Relaxed point defects in In2GaAlN4 (R3m)

Each is one defect in a periodic cell, named by the atoms that it adds and removes. Nearby atoms may have rearranged, and its site needn't be the most stable one. Unless it was free, the lattice is the bulk crystal's, which may come from another functional.

One N vacancy (Al9Ga9In18N35, charge +3), loosely relaxed in r2SCAN+rVV10:
71
Lattice="-9.9544 0 0 -4.9772 8.6208 0 -1.6591 -0.9579 -10.9958" pbc="T T T"
In -6.63 1.919 -10.983
In -3.323 1.922 -10.991
In -8.276 4.78 -10.995
In -4.975 4.784 -10.99
In -11.583 -0.94 -10.912
In -8.312 -0.941 -10.917
In -9.949 1.896 -10.913
N -6.641 1.914 -8.865
N -3.321 1.927 -8.867
N -11.631 4.779 -8.882
N -8.299 4.783 -8.869
N -4.965 4.78 -8.866
N -9.964 7.66 -8.871
N -9.96 1.916 -8.822
N -13.276 7.658 -8.825
N -6.633 7.661 -8.81
In -9.976 5.731 -8.061
In -9.946 0.005 -7.968
In -6.637 0.008 -7.999
In -3.334 0.022 -8.043
In -11.625 2.876 -7.994
In -8.287 2.869 -7.997
In -4.984 2.868 -8.007
In -13.273 5.736 -7.994
In -6.621 5.718 -8.039
N -9.95 -0.002 -5.811
N -6.637 -0.001 -5.828
N -3.32 -0.006 -5.808
N -11.613 2.871 -5.827
N -8.291 2.869 -5.827
N -4.973 2.87 -5.834
N -13.27 5.742 -5.828
N -9.956 5.745 -5.818
N -6.636 5.745 -5.802
Ga -8.297 6.702 -5.621
Ga -8.292 0.957 -5.223
Ga -5.002 0.968 -5.24
Ga -1.635 0.965 -5.234
Ga -9.947 3.801 -5.242
Ga -6.634 3.799 -5.239
Ga -3.317 3.827 -5.223
Ga -11.634 6.721 -5.242
Ga -4.953 6.716 -5.233
N -8.292 0.956 -3.258
N -5.003 0.987 -3.277
N -1.635 0.984 -3.271
N -9.965 3.796 -3.277
N -6.619 3.795 -3.276
N -3.318 3.83 -3.27
N -11.651 6.714 -3.277
N -4.938 6.71 -3.271
Al -9.949 1.915 -2.691
Al -6.639 1.916 -2.692
Al -3.32 1.938 -2.696
Al -11.634 4.781 -2.701
Al -4.958 4.779 -2.696
Al -13.272 7.67 -2.693
Al -8.292 4.306 -2.591
Al -10.378 7.908 -2.592
Al -6.211 7.905 -2.581
N -3.318 1.919 -0.861
N -11.615 4.791 -0.866
N -8.291 4.797 -0.867
N -4.973 4.789 -0.861
N -9.949 7.664 -0.87
N -6.63 7.666 -0.855
N -9.943 1.916 -0.844
N -6.643 1.916 -0.848
N -13.27 7.675 -0.846
In -3.317 0.018 -0.002
In -9.967 5.739 -0.008

One N vacancy (Al9Ga9In18N35, charge +1), loosely relaxed in r2SCAN+rVV10:
71
Lattice="-9.9544 0 0 -4.9772 8.6208 0 -1.6591 -0.9579 -10.9958" pbc="T T T"
In -8.278 -0.948 -10.984
In -4.987 -0.949 -10.974
In -3.325 1.922 -10.99
In -11.608 4.791 -10.99
In -8.289 4.778 -10.983
In -4.974 4.778 -10.987
N -9.973 1.883 -8.854
N -6.636 1.915 -8.875
N -3.3 1.88 -8.852
N -11.615 4.792 -8.858
N -8.275 4.819 -8.842
N -5.002 4.818 -8.848
N -13.313 7.672 -8.848
N -9.913 7.67 -8.838
In -10.044 -0.049 -8.019
In -6.638 0.004 -7.993
In -3.224 -0.049 -8.012
In -11.617 2.884 -7.978
In -8.291 2.865 -7.998
In -4.979 2.867 -7.998
In -13.269 5.748 -7.98
In -9.966 5.746 -7.97
In -6.636 5.843 -8.014
N -9.961 -0.011 -5.852
N -6.634 -0.008 -5.836
N -3.303 -0.011 -5.845
N -11.608 2.87 -5.824
N -8.296 2.869 -5.84
N -4.97 2.87 -5.841
N -13.267 5.743 -5.823
N -9.951 5.742 -5.816
N -6.632 5.753 -5.846
Ga -8.292 0.952 -5.234
Ga -4.973 0.952 -5.233
Ga -1.653 0.955 -5.214
Ga -9.949 3.826 -5.209
Ga -6.632 3.825 -5.233
Ga -3.314 3.827 -5.213
Ga -11.61 6.702 -5.208
Ga -8.29 6.7 -5.208
Ga -4.971 6.7 -5.214
N -8.299 0.951 -3.274
N -4.967 0.953 -3.277
N -1.653 0.952 -3.262
N -9.948 3.827 -3.254
N -6.632 3.835 -3.276
N -3.313 3.83 -3.262
N -11.61 6.706 -3.252
N -8.287 6.707 -3.254
N -4.975 6.708 -3.26
Al -9.952 1.914 -2.721
Al -6.631 1.916 -2.727
Al -3.315 1.916 -2.713
Al -11.613 4.788 -2.704
Al -8.288 4.789 -2.706
Al -4.974 4.789 -2.712
Al -13.271 7.665 -2.718
Al -9.95 7.668 -2.705
Al -6.632 7.666 -2.713
N -6.634 1.914 -0.872
N -3.311 1.913 -0.859
N -4.975 4.795 -0.858
N -9.951 1.924 -0.846
N -11.609 4.792 -0.847
N -8.289 4.793 -0.849
N -13.259 7.661 -0.843
N -9.948 7.666 -0.847
N -6.643 7.662 -0.836
In -9.95 0 -0.08
In -8.277 2.88 0
In -4.974 2.874 -0.012

One N vacancy (Al9Ga9In18N35, charge -1), relaxed in r2SCAN+rVV10:
71
Lattice="-9.9544 0 0 -4.9772 8.6208 0 -1.6591 -0.9579 -10.9958" pbc="T T T"
In -4.932 -0.954 -10.991
In -9.958 1.922 -10.99
In -3.298 1.887 -10.97
In -14.938 4.816 -10.966
In -11.612 4.792 -10.988
In -13.267 7.659 -10.987
In -11.468 -0.924 -10.927
N -6.638 1.92 -8.868
N -11.649 4.768 -8.852
N -8.29 4.805 -8.871
N -9.934 7.673 -8.859
N -3.32 1.805 -8.814
N -9.976 1.892 -8.844
N -5.075 4.845 -8.81
N -13.304 7.672 -8.848
In -10.179 -0.124 -8.205
In -6.644 -0.003 -8.002
In -11.636 2.85 -7.978
In -8.302 2.869 -8.005
In -4.978 2.875 -7.999
In -9.977 5.746 -8.006
In -13.303 5.754 -7.987
In -6.731 5.943 -7.981
In -3.209 -0.157 -7.932
N -9.971 -0.015 -5.922
N -6.633 0 -5.836
N -3.347 0.019 -5.753
N -11.61 2.873 -5.82
N -8.296 2.871 -5.841
N -4.977 2.87 -5.827
N -13.266 5.741 -5.824
N -9.94 5.744 -5.838
N -6.632 5.72 -5.792
Ga -8.317 0.938 -5.269
Ga -1.656 0.941 -5.23
Ga -4.983 0.96 -5.198
Ga -9.948 3.835 -5.219
Ga -6.634 3.826 -5.214
Ga -3.315 3.829 -5.212
Ga -11.597 6.697 -5.229
Ga -8.281 6.71 -5.201
Ga -4.983 6.706 -5.237
N -8.295 0.953 -3.304
N -1.641 0.961 -3.273
N -9.942 3.841 -3.266
N -6.631 3.826 -3.255
N -3.309 3.832 -3.26
N -11.583 6.695 -3.28
N -4.962 6.707 -3.28
N -4.982 0.964 -3.242
N -8.271 6.71 -3.239
Al -13.249 7.656 -2.754
Al -9.946 1.918 -2.734
Al -6.642 1.913 -2.706
Al -3.309 1.916 -2.707
Al -11.605 4.79 -2.693
Al -8.282 4.797 -2.7
Al -4.968 4.795 -2.71
Al -9.939 7.668 -2.698
Al -6.599 7.682 -2.695
N -9.944 1.942 -0.898
N -6.642 1.919 -0.854
N -3.309 1.922 -0.858
N -4.966 4.795 -0.858
N -13.204 7.633 -0.932
N -11.621 4.779 -0.828
N -8.278 4.808 -0.845
N -9.927 7.67 -0.844
N -6.548 7.714 -0.836
In -4.973 2.873 -0.006
In -6.611 5.782 -0.009

One N vacancy (Al9Ga9In18N35, charge +2, atomic moments summing to 0.4 μB), loosely relaxed in r2SCAN+rVV10:
71
Lattice="-9.9544 0 0 -4.9772 8.6208 0 -1.6591 -0.9579 -10.9958" pbc="T T T"
In -6.631 1.918 -10.985
In -3.32 1.919 -10.984
In -4.975 4.787 -10.982
In -11.594 -0.947 -10.932
In -8.304 -0.948 -10.941
In -9.949 1.905 -10.942
N -6.64 1.912 -8.863
N -3.321 1.911 -8.859
N -11.616 4.787 -8.878
N -8.301 4.786 -8.869
N -4.98 4.787 -8.857
N -9.959 7.657 -8.872
N -9.957 1.915 -8.839
N -13.273 7.658 -8.839
N -6.637 7.66 -8.826
In -9.949 0.001 -7.98
In -6.634 0.001 -8
In -3.331 0 -8.006
In -11.623 2.876 -8.004
In -8.291 2.871 -7.999
In -4.979 2.869 -8.007
In -13.271 5.735 -8.002
In -9.962 5.742 -8.019
In -6.64 5.733 -8.004
N -9.952 -0.003 -5.819
N -6.635 -0.002 -5.83
N -3.32 0 -5.81
N -11.615 2.871 -5.836
N -8.293 2.871 -5.829
N -4.973 2.871 -5.837
N -13.271 5.741 -5.835
N -9.961 5.741 -5.818
N -6.631 5.741 -5.808
Ga -8.297 6.7 -5.329
Ga -8.293 0.956 -5.223
Ga -4.99 0.965 -5.24
Ga -1.647 0.964 -5.238
Ga -9.955 3.812 -5.242
Ga -6.631 3.811 -5.239
Ga -3.317 3.827 -5.229
Ga -11.627 6.71 -5.242
Ga -4.961 6.707 -5.236
N -8.293 0.957 -3.26
N -5.001 0.989 -3.277
N -1.636 0.986 -3.275
N -9.968 3.8 -3.278
N -6.618 3.798 -3.276
N -3.316 3.831 -3.274
N -11.652 6.713 -3.276
N -4.938 6.71 -3.272
Al -9.945 1.914 -2.693
Al -6.643 1.916 -2.696
Al -3.319 1.935 -2.702
Al -11.63 4.783 -2.703
Al -4.96 4.782 -2.701
Al -13.273 7.671 -2.696
Al -8.292 4.432 -2.647
Al -6.313 7.847 -2.638
Al -10.28 7.852 -2.644
N -6.64 1.915 -0.851
N -3.317 1.919 -0.863
N -11.614 4.791 -0.862
N -8.291 4.797 -0.878
N -4.973 4.79 -0.861
N -9.949 7.664 -0.879
N -6.633 7.665 -0.87
N -9.946 1.915 -0.846
N -13.271 7.672 -0.848
In -3.315 0.012 -0.002
In -9.96 5.743 -0.006
In -6.623 5.742 0.001

One Ga vacancy (Al9Ga8In18N36, charge -3), relaxed in r2SCAN+rVV10:
71
Lattice="-9.9544 0 0 -4.9772 8.6208 0 -1.6591 -0.9579 -10.9958" pbc="T T T"
In -11.602 -0.951 -10.973
In -8.299 -0.953 -10.965
In -9.953 1.914 -10.967
In -6.632 1.92 -10.986
N -6.64 1.913 -8.855
N -3.323 1.915 -8.892
N -11.627 4.783 -8.904
N -8.298 4.793 -8.88
N -4.985 4.789 -8.893
N -9.951 7.66 -8.877
N -6.639 7.662 -8.856
N -9.956 1.907 -8.835
N -13.282 7.668 -8.833
In -9.974 -0.01 -7.952
In -6.621 -0.011 -7.977
In -11.63 2.879 -7.982
In -8.296 2.89 -7.978
In -4.969 2.88 -7.981
In -13.278 5.729 -7.98
In -9.958 5.744 -7.965
In -3.323 -0.011 -7.945
In -6.651 5.747 -7.944
N -3.312 0.215 -5.897
N -10.151 5.626 -5.916
N -6.43 5.627 -5.899
N -9.948 0.001 -5.805
N -6.632 0.002 -5.822
N -11.605 2.867 -5.83
N -8.291 2.865 -5.822
N -4.982 2.867 -5.831
N -13.27 5.752 -5.829
Ga -8.288 0.955 -5.217
Ga -4.929 0.951 -5.23
Ga -1.698 0.952 -5.226
Ga -3.317 3.831 -5.241
Ga -9.966 3.866 -5.238
Ga -6.616 3.865 -5.23
Ga -11.58 6.671 -5.237
Ga -5 6.67 -5.227
N -8.287 0.96 -3.258
N -4.977 0.965 -3.26
N -1.653 0.966 -3.257
N -9.952 3.825 -3.268
N -6.629 3.823 -3.26
N -3.316 3.831 -3.276
N -11.614 6.707 -3.266
N -4.966 6.704 -3.257
N -8.291 6.705 -3.059
Al -9.957 1.924 -2.719
Al -6.625 1.922 -2.711
Al -3.316 1.912 -2.727
Al -11.602 4.796 -2.741
Al -4.982 4.794 -2.729
Al -8.292 4.863 -2.738
Al -9.888 7.632 -2.735
Al -6.696 7.629 -2.732
Al -13.267 7.658 -2.72
N -9.944 1.919 -0.859
N -3.318 1.923 -0.867
N -11.613 4.791 -0.889
N -4.974 4.789 -0.869
N -13.267 7.672 -0.861
N -6.636 1.919 -0.846
N -8.29 4.76 -0.849
N -9.98 7.688 -0.846
N -6.605 7.684 -0.845
In -11.608 2.881 -0.007
In -13.265 5.749 -0.008
In -9.946 5.754 -0.028
In -6.642 5.758 -0.012
In -8.29 8.612 -0.009

One Ga vacancy (Al9Ga8In18N36, charge -2, atomic moments summing to 0.7 μB), loosely relaxed in r2SCAN+rVV10:
71
Lattice="-9.9544 0 0 -4.9772 8.6208 0 -1.6591 -0.9579 -10.9958" pbc="T T T"
In -11.61 -0.954 -10.975
In -8.291 -0.957 -10.984
In -4.97 -0.952 -10.982
In -13.269 1.922 -10.993
In -9.952 1.922 -10.982
In -6.63 1.922 -10.986
In -14.926 4.791 -10.991
In -8.289 4.796 -10.981
N -9.957 1.915 -8.855
N -6.64 1.915 -8.858
N -3.322 1.902 -8.881
N -11.617 4.788 -8.885
N -8.298 4.797 -8.861
N -4.991 4.791 -8.878
N -13.276 7.664 -8.856
N -9.949 7.658 -8.863
N -6.647 7.657 -8.858
In -9.968 -0.007 -7.979
In -6.626 -0.007 -7.983
In -11.63 2.874 -7.985
In -8.297 2.884 -7.982
In -4.968 2.875 -7.984
In -13.278 5.733 -7.986
In -3.322 -0.018 -7.919
In -9.953 5.748 -7.938
In -6.652 5.752 -7.926
N -3.315 0.165 -5.852
N -10.131 5.643 -5.874
N -6.438 5.633 -5.866
N -9.947 0.003 -5.824
N -6.636 0.003 -5.827
N -11.607 2.866 -5.833
N -8.293 2.868 -5.826
N -4.98 2.865 -5.834
N -13.27 5.751 -5.836
Ga -8.291 0.957 -5.228
Ga -4.936 0.951 -5.24
Ga -1.693 0.953 -5.24
Ga -6.616 3.849 -5.237
Ga -3.317 3.829 -5.248
Ga -9.97 3.856 -5.244
Ga -11.594 6.68 -5.244
Ga -4.985 6.682 -5.238
N -8.29 0.961 -3.266
N -4.982 0.969 -3.267
N -1.648 0.969 -3.266
N -9.953 3.823 -3.271
N -6.628 3.82 -3.266
N -3.317 3.833 -3.281
N -11.62 6.711 -3.271
N -4.961 6.71 -3.266
N -8.289 6.706 -3.039
Al -9.954 1.922 -2.72
Al -6.63 1.921 -2.715
Al -3.316 1.917 -2.729
Al -11.609 4.794 -2.737
Al -8.291 4.778 -2.74
Al -4.977 4.794 -2.728
Al -13.268 7.666 -2.719
Al -9.962 7.675 -2.744
Al -6.621 7.675 -2.738
N -9.947 1.918 -0.861
N -6.634 1.92 -0.854
N -3.317 1.921 -0.87
N -11.615 4.793 -0.883
N -8.288 4.793 -0.866
N -4.975 4.793 -0.869
N -13.27 7.671 -0.861
N -9.95 7.671 -0.87
N -6.63 7.669 -0.865
In -9.956 5.748 -0.002

One Al vacancy (Al8Ga9In18N36, charge -3), loosely relaxed in r2SCAN+rVV10:
71
Lattice="-9.9544 0 0 -4.9772 8.6208 0 -1.6591 -0.9579 -10.9958" pbc="T T T"
In -8.286 -0.948 -10.97
In -9.944 1.92 -10.971
In -6.636 1.916 -10.962
N -3.328 1.91 -8.871
N -11.623 4.786 -8.934
N -8.289 4.767 -8.866
N -4.989 4.787 -8.873
N -9.971 7.68 -8.865
N -9.95 1.904 -8.839
N -6.646 1.911 -8.828
N -13.283 7.677 -8.838
N -6.621 7.674 -8.835
In -6.636 -0.009 -7.966
In -3.322 -0.01 -7.983
In -11.62 2.887 -8.021
In -8.304 2.877 -7.967
In -4.976 2.876 -7.99
In -13.266 5.736 -8.021
In -9.964 5.741 -8.046
In -6.648 5.75 -7.984
In -9.961 -0.002 -7.937
N -11.616 2.893 -5.889
N -13.258 5.734 -5.889
N -9.979 5.732 -5.901
N -9.954 0 -5.79
N -6.638 0.003 -5.812
N -3.314 -0.002 -5.817
N -8.293 2.869 -5.813
N -4.977 2.872 -5.833
N -6.635 5.749 -5.819
Ga -8.301 0.953 -5.171
Ga -4.965 0.954 -5.191
Ga -9.972 3.839 -5.212
Ga -6.632 3.841 -5.192
Ga -3.302 3.838 -5.212
Ga -11.614 6.684 -5.211
Ga -1.661 0.959 -5.129
Ga -8.307 6.696 -5.148
Ga -4.972 6.699 -5.131
N -4.982 0.968 -3.253
N -1.661 1.284 -3.308
N -9.95 3.829 -3.269
N -6.632 3.823 -3.254
N -3.326 3.829 -3.273
N -8.584 6.543 -3.324
N -4.687 6.539 -3.308
N -11.615 6.711 -3.269
N -8.286 0.965 -3.235
Al -9.992 1.937 -2.712
Al -6.633 1.92 -2.697
Al -3.283 1.94 -2.719
Al -11.619 4.791 -2.741
Al -8.327 4.812 -2.731
Al -4.941 4.81 -2.719
Al -13.275 7.627 -2.711
Al -9.952 7.63 -2.731
N -3.34 1.938 -0.851
N -11.622 4.788 -0.88
N -8.285 4.765 -0.866
N -4.97 4.761 -0.851
N -9.973 7.688 -0.864
N -9.931 1.937 -0.842
N -6.631 1.922 -0.839
N -13.244 7.678 -0.841
N -6.618 7.671 -0.81
In -9.942 5.755 -0.069
In -6.628 5.783 -0.055
In -8.257 8.608 -0.057
In -1.66 2.865 -0.019
In -3.328 5.754 -0.021
In -4.995 8.613 -0.023

One Al vacancy (Al8Ga9In18N36, charge -2, atomic moments summing to 0.7 μB), loosely relaxed in r2SCAN+rVV10:
71
Lattice="-9.9544 0 0 -4.9772 8.6208 0 -1.6591 -0.9579 -10.9958" pbc="T T T"
In -8.299 -0.954 -10.976
In -9.945 1.917 -10.963
In -6.643 1.922 -10.961
N -3.319 1.913 -8.86
N -11.609 4.784 -8.921
N -8.284 4.768 -8.868
N -4.979 4.788 -8.876
N -9.943 1.908 -8.834
N -6.637 1.915 -8.832
N -13.271 7.676 -8.846
N -9.972 7.686 -8.833
N -6.61 7.677 -8.822
In -6.637 0 -7.962
In -3.313 -0.011 -7.987
In -11.611 2.887 -8.017
In -8.292 2.883 -7.971
In -4.971 2.88 -7.991
In -13.257 5.739 -8.028
In -9.949 5.744 -8.043
In -6.64 5.748 -7.995
In -9.945 -0.003 -7.946
N -11.613 2.892 -5.87
N -13.251 5.731 -5.898
N -9.975 5.732 -5.894
N -9.948 -0.001 -5.79
N -6.638 -0.001 -5.808
N -3.312 -0.002 -5.809
N -8.292 2.866 -5.814
N -4.975 2.869 -5.832
N -6.63 5.742 -5.829
Ga -8.292 0.953 -5.179
Ga -4.972 0.953 -5.198
Ga -1.653 0.957 -5.205
Ga -9.96 3.844 -5.229
Ga -6.631 3.836 -5.199
Ga -3.313 3.847 -5.224
Ga -11.617 6.683 -5.215
Ga -8.295 6.689 -5.191
Ga -4.967 6.689 -5.146
N -8.603 6.518 -3.354
N -4.982 0.956 -3.255
N -1.657 1.359 -3.35
N -9.966 3.829 -3.28
N -6.632 3.812 -3.258
N -3.317 3.823 -3.281
N -4.702 6.538 -3.325
N -11.614 6.712 -3.272
N -8.285 0.954 -3.238
Al -9.93 1.946 -2.685
Al -6.634 1.914 -2.692
Al -3.342 1.958 -2.695
Al -11.629 4.806 -2.731
Al -8.308 4.786 -2.718
Al -4.953 4.815 -2.721
Al -13.283 7.612 -2.713
Al -9.975 7.63 -2.721
N -11.624 4.785 -0.875
N -8.293 4.764 -0.862
N -4.976 4.765 -0.857
N -9.974 7.68 -0.861
N -9.939 1.93 -0.833
N -6.633 1.919 -0.837
N -3.339 1.931 -0.843
N -13.259 7.675 -0.845
N -6.645 7.693 -0.761
In -9.948 5.752 -0.051
In -6.633 5.789 -0.057
In -1.663 2.867 -0.003
In -3.335 5.754 -0.019
In -8.282 8.611 -0.015
In -5.003 8.602 -0.008

One In vacancy (Al9Ga9In17N36, charge -3), loosely relaxed in r2SCAN+rVV10:
71
Lattice="-9.9544 0 0 -4.9772 8.6208 0 -1.6591 -0.9579 -10.9958" pbc="T T T"
In -9.956 1.933 -10.981
In -6.626 1.924 -10.953
In -3.332 1.922 -10.955
In -4.98 4.782 -10.951
In -13.259 7.657 -10.985
In -9.953 7.653 -10.952
In -6.654 7.657 -10.967
In -11.601 4.796 -10.948
In -8.308 4.798 -10.944
N -9.953 1.888 -8.857
N -11.511 4.825 -8.888
N -8.407 4.846 -8.882
N -9.953 7.599 -8.897
N -13.275 7.664 -8.861
N -6.679 1.907 -8.819
N -3.287 1.899 -8.822
N -4.978 4.834 -8.817
N -6.624 7.666 -8.845
In -6.564 -0.079 -8.024
In -3.389 -0.083 -8.021
In -9.945 -0.013 -7.987
In -4.979 2.877 -8.029
In -11.573 2.967 -8.026
In -8.345 2.982 -8.023
In -13.145 5.721 -8.031
In -6.759 5.719 -8.025
N -9.952 -0.004 -5.817
N -6.639 -0.005 -5.831
N -3.314 -0.005 -5.832
N -11.61 2.865 -5.839
N -8.299 2.867 -5.83
N -4.977 2.871 -5.845
N -13.269 5.748 -5.84
N -6.636 5.746 -5.833
N -9.953 5.74 -5.725
Ga -4.976 0.95 -5.238
Ga -8.283 0.961 -5.226
Ga -1.669 0.962 -5.233
Ga -6.641 3.831 -5.237
Ga -3.31 3.833 -5.245
Ga -9.957 3.891 -5.245
Ga -11.556 6.666 -5.245
Ga -8.351 6.666 -5.246
Ga -4.973 6.685 -5.236
N -8.297 0.956 -3.256
N -4.979 0.958 -3.274
N -1.657 0.957 -3.268
N -9.958 3.809 -3.252
N -6.636 3.829 -3.273
N -3.319 3.832 -3.285
N -11.632 6.713 -3.252
N -8.279 6.713 -3.258
N -4.974 6.704 -3.27
Al -9.961 1.924 -2.697
Al -6.635 1.92 -2.706
Al -3.319 1.922 -2.714
Al -11.609 4.795 -2.711
Al -8.309 4.798 -2.716
Al -4.976 4.791 -2.71
Al -13.271 7.657 -2.697
Al -9.954 7.651 -2.715
Al -6.643 7.66 -2.708
N -6.632 1.923 -0.854
N -3.322 1.925 -0.873
N -11.622 4.791 -0.864
N -8.294 4.793 -0.878
N -4.977 4.791 -0.866
N -9.952 7.665 -0.877
N -6.634 7.666 -0.871
N -9.963 1.915 -0.843
N -13.28 7.664 -0.843

One In vacancy (Al9Ga9In17N36, charge -2, atomic moments summing to 0.7 μB), loosely relaxed in r2SCAN+rVV10:
71
Lattice="-9.9544 0 0 -4.9772 8.6208 0 -1.6591 -0.9579 -10.9958" pbc="T T T"
In -9.955 1.932 -10.986
In -6.633 1.918 -10.956
In -3.321 1.916 -10.957
In -11.602 4.789 -10.967
In -8.303 4.789 -10.95
In -4.977 4.779 -10.957
In -13.264 7.656 -10.985
In -6.644 7.656 -10.973
N -9.953 1.91 -8.859
N -11.531 4.861 -8.898
N -8.417 4.877 -8.882
N -13.288 7.661 -8.858
N -9.959 7.723 -8.939
N -6.669 1.893 -8.816
N -3.286 1.887 -8.815
N -4.984 4.809 -8.822
N -6.619 7.659 -8.847
In -6.63 -0.063 -7.979
In -3.331 -0.075 -7.978
In -9.952 0.008 -7.987
In -4.977 2.868 -8.009
In -11.559 2.996 -8.021
In -8.346 3.002 -8.022
In -13.182 5.722 -8.017
In -6.744 5.715 -8.016
N -9.953 -0.004 -5.82
N -6.638 -0.011 -5.821
N -3.315 -0.008 -5.823
N -11.61 2.868 -5.845
N -8.296 2.867 -5.838
N -4.976 2.865 -5.836
N -13.272 5.742 -5.838
N -9.953 5.741 -5.752
N -6.635 5.743 -5.832
Ga -4.977 0.95 -5.227
Ga -8.289 0.964 -5.22
Ga -1.662 0.965 -5.226
Ga -6.641 3.829 -5.231
Ga -3.31 3.829 -5.236
Ga -9.952 3.894 -5.247
Ga -11.558 6.652 -5.242
Ga -8.351 6.655 -5.242
Ga -4.975 6.684 -5.232
N -8.295 0.953 -3.256
N -4.977 0.952 -3.269
N -1.658 0.955 -3.266
N -9.955 3.809 -3.257
N -6.635 3.825 -3.27
N -3.317 3.826 -3.277
N -11.633 6.704 -3.256
N -8.28 6.71 -3.259
N -4.971 6.698 -3.27
Al -9.958 1.922 -2.7
Al -6.635 1.917 -2.705
Al -3.319 1.919 -2.713
Al -11.607 4.788 -2.711
Al -8.306 4.794 -2.717
Al -4.977 4.786 -2.708
Al -9.96 7.643 -2.727
Al -13.269 7.653 -2.699
Al -6.636 7.653 -2.719
N -6.632 1.917 -0.851
N -3.319 1.918 -0.858
N -11.621 4.78 -0.859
N -8.291 4.793 -0.877
N -4.973 4.782 -0.86
N -9.967 7.657 -0.883
N -6.618 7.655 -0.877
N -9.959 1.912 -0.843
N -13.277 7.659 -0.843
In -8.293 8.59 -0.037

One interstitial N atom (Al9Ga9In18N37, charge +1, atomic moments summing to 1.4 μB), loosely relaxed in r2SCAN+rVV10:
73
Lattice="-9.9544 0 0 -4.9772 8.6208 0 -1.6591 -0.9579 -10.9958" pbc="T T T"
In -8.296 -0.925 -10.967
In -4.971 -0.927 -10.977
In -11.609 4.839 -10.961
In -11.607 -0.923 -10.912
In -8.249 4.85 -10.896
In -5.01 4.845 -10.888
N -9.96 1.927 -8.874
N -6.614 1.915 -8.872
N -3.355 1.917 -8.886
N -9.96 7.666 -8.851
N -11.628 4.812 -8.835
N -8.288 4.816 -8.787
N -4.995 4.815 -8.781
N -13.282 7.68 -8.841
N -6.641 7.681 -8.803
In -11.647 2.869 -8.063
In -9.952 0.024 -7.975
In -6.637 0.009 -7.993
In -3.338 0.019 -7.986
In -8.275 2.863 -8.045
In -4.983 2.884 -7.973
In -13.276 5.772 -7.962
In -9.969 5.766 -7.981
In -6.64 5.777 -7.921
N -11.664 2.85 -5.892
N -8.255 2.854 -5.871
N -9.952 0.014 -5.81
N -6.623 0.003 -5.826
N -3.338 0 -5.825
N -4.979 2.892 -5.806
N -9.958 5.72 -5.788
N -13.271 5.769 -5.799
N -6.638 5.767 -5.775
Ga -9.963 3.756 -5.493
Ga -8.28 0.946 -5.216
Ga -1.676 0.943 -5.224
Ga -4.978 0.974 -5.208
Ga -6.634 3.853 -5.202
Ga -3.319 3.857 -5.213
Ga -11.619 6.721 -5.195
Ga -8.294 6.719 -5.187
Ga -4.974 6.725 -5.183
N -10.006 3.285 -3.56
N -8.268 0.927 -3.258
N -1.687 0.917 -3.268
N -4.979 1.013 -3.26
N -6.643 3.884 -3.239
N -3.301 3.889 -3.248
N -4.973 6.736 -3.231
N -11.644 6.813 -3.242
N -8.266 6.814 -3.236
N -9.934 4.476 -3.007
Al -9.96 1.618 -2.662
Al -6.638 1.945 -2.69
Al -3.313 1.943 -2.702
Al -4.972 4.833 -2.679
Al -13.273 7.695 -2.673
Al -9.955 7.742 -2.684
Al -6.634 7.695 -2.677
Al -11.798 5.025 -2.595
Al -8.094 5.026 -2.59
N -9.952 1.935 -0.858
N -3.315 1.938 -0.864
N -6.633 1.943 -0.848
N -4.971 4.829 -0.829
N -11.65 4.861 -0.78
N -8.249 4.863 -0.774
N -13.284 7.696 -0.82
N -9.955 7.703 -0.841
N -6.615 7.701 -0.824
In -11.623 2.906 -0.016
In -8.286 2.909 -0.009
In -4.966 2.898 0.001

One interstitial N atom (Al9Ga9In18N37, charge +3), loosely relaxed in r2SCAN+rVV10:
73
Lattice="-9.9544 0 0 -4.9772 8.6208 0 -1.6591 -0.9579 -10.9958" pbc="T T T"
In -4.868 -0.944 -10.957
In -11.573 4.692 -10.961
In -4.964 4.766 -10.959
In -11.489 -0.937 -10.852
In -8.327 -0.93 -10.852
In -6.603 1.919 -10.935
In -8.249 4.762 -10.928
In -9.908 1.81 -10.847
N -3.321 1.928 -8.874
N -11.629 4.788 -8.874
N -4.989 4.788 -8.852
N -9.967 7.644 -8.869
N -9.945 1.883 -8.758
N -6.643 1.905 -8.827
N -8.296 4.775 -8.814
N -13.244 7.638 -8.794
N -6.602 7.655 -8.762
In -6.613 0.006 -7.957
In -3.316 0.019 -8.026
In -11.623 2.862 -7.972
In -4.977 2.874 -7.993
In -13.288 5.705 -7.969
In -9.97 5.724 -8.008
In -6.633 5.72 -7.962
In -9.935 -0.017 -7.891
In -8.284 2.867 -7.939
N -9.95 -0.006 -5.758
N -6.641 -0.001 -5.803
N -3.332 0.029 -5.849
N -11.623 2.876 -5.804
N -8.301 2.874 -5.782
N -4.996 2.906 -5.832
N -13.315 5.738 -5.821
N -9.997 5.736 -5.841
N -6.653 5.751 -5.778
Ga -8.317 6.712 -5.424
Ga -4.991 1.01 -5.27
Ga -11.67 6.69 -5.268
Ga -8.296 0.965 -5.184
Ga -1.662 0.96 -5.205
Ga -9.96 3.824 -5.206
Ga -6.654 3.83 -5.198
Ga -3.334 3.829 -5.208
Ga -4.991 6.71 -5.188
N -8.836 7.005 -3.565
N -5.059 1.088 -3.304
N -11.77 6.708 -3.304
N -8.307 0.966 -3.225
N -1.668 0.969 -3.23
N -9.972 3.829 -3.232
N -6.655 3.839 -3.226
N -3.336 3.837 -3.249
N -4.993 6.713 -3.219
Al -10.39 7.912 -2.936
Al -9.961 1.921 -2.671
Al -3.353 1.944 -2.699
Al -6.668 1.952 -2.688
Al -11.657 4.803 -2.707
Al -4.98 4.787 -2.672
Al -13.319 7.675 -2.691
Al -8.306 4.446 -2.533
Al -6.343 7.841 -2.527
N -8.434 6.789 -2.333
N -9.362 7.337 -1.413
N -11.592 4.813 -0.858
N -6.572 1.847 -0.827
N -9.918 1.9 -0.818
N -3.323 1.889 -0.847
N -4.957 4.775 -0.833
N -13.172 7.655 -0.833
N -8.237 4.662 -0.73
N -6.488 7.679 -0.725
In -11.594 2.872 0.001
